Relaxed structures: Fm-3m SrSe(100) on F-43m YNiBi(100)

2 cells of SrSe(100) on 2 of YNiBi(100), with [010] along [001]; the film is strained by +2.8% and +2.8% in the plane and −0.7% along its normal. The learned potential PET-MAD placed the film on the substrate, for up to three pairs of terminations. DFT then relaxed up to 6 Å on each side of the interface, with the rest of the substrate held and the rest of the film rigid, and the same atoms of each slab alone.

The interface (14 Bi, 14 Ni, 12 Se, 12 Sr and 14 Y atoms), relaxed in r2SCAN+rVV10:
66
Lattice="4.5449 4.5449 0 -4.5449 4.5449 0 0 0 53.76" pbc="T T F"
Ni -2.271 4.554 7.334
Bi 2.27 2.324 8.417
Bi 2.271 6.78 8.419
Y 0.021 4.552 8.56
Y 4.52 4.551 8.561
Ni 0.002 2.277 10.106
Ni 0.002 6.823 10.107
Bi -0.002 0.004 11.728
Y -2.274 2.275 11.691
Bi -0.001 4.547 11.728
Y -2.272 6.816 11.69
Ni -2.273 4.545 13.313
Ni 2.272 4.545 13.313
Y 0 0 14.92
Bi -2.272 2.272 14.92
Bi 2.272 2.272 14.92
Y 0 4.545 14.92
Ni 0 2.272 16.527
Ni 0 6.817 16.527
Bi 0 0 18.134
Y -2.272 2.272 18.134
Y 2.272 2.272 18.134
Bi 0 4.545 18.134
Ni -2.273 4.545 19.741
Ni 2.272 4.545 19.741
Y 0 0 21.347
Bi -2.272 2.272 21.347
Bi 2.272 2.272 21.347
Y 0 4.545 21.347
Ni 0 2.272 22.954
Ni 0 6.817 22.954
Y -2.264 2.269 24.542
Y 2.261 2.27 24.541
Bi -0.001 4.552 24.576
Bi -0.001 9.077 24.576
Ni -2.273 4.54 26.162
Ni 2.272 4.54 26.163
Bi -2.238 2.266 27.715
Bi 2.237 2.265 27.715
Y 0 4.603 27.836
Y -0.001 9.019 27.841
Ni 0 2.271 29.205
Se 0 0.163 30.839
Se -0.001 4.356 30.834
Sr -2.121 6.804 30.987
Sr 2.12 6.804 30.987
Sr 0.001 0.023 34.008
Sr 0 4.492 34.009
Se -2.24 6.803 34.037
Se 2.239 6.803 34.037
Se 0 4.523 37.113
Sr -2.273 6.796 37.113
Sr 2.272 6.796 37.113
Se 0 9.068 37.113
Sr 0 4.523 40.216
Se -2.273 6.796 40.216
Se 2.272 6.796 40.216
Sr 0 9.068 40.216
Se -0.002 4.526 43.304
Sr -2.266 6.801 43.33
Sr 2.279 6.801 43.33
Se -0.002 9.07 43.304
Sr 0.001 4.526 46.337
Sr 0.001 9.07 46.337
Se -2.274 6.798 46.419
Se 2.271 6.798 46.419

The strained slab of Fm-3m SrSe(100) alone (12 Se and 12 Sr atoms), relaxed in r2SCAN+rVV10:
24
Lattice="4.5449 4.5449 0 -4.5449 4.5449 0 0 0 28.8" pbc="T T F"
Se 0 4.467 6.646
Se 0 9.012 6.646
Sr -2.271 6.739 6.728
Sr 2.274 6.739 6.728
Sr 0.001 4.466 9.734
Sr 0.001 9.011 9.734
Se -2.273 6.74 9.76
Se 2.271 6.74 9.76
Se 0 4.465 12.848
Sr -2.272 6.737 12.848
Sr 2.273 6.737 12.848
Se 0 9.01 12.848
Sr 0 4.465 15.951
Se -2.272 6.737 15.951
Se 2.273 6.737 15.951
Sr 0 9.01 15.951
Se -0.001 4.467 19.039
Se -0.001 9.012 19.039
Sr -2.265 6.743 19.064
Sr 2.28 6.743 19.064
Sr 0.001 4.467 22.072
Sr 0.001 9.012 22.072
Se -2.273 6.74 22.154
Se 2.272 6.74 22.154
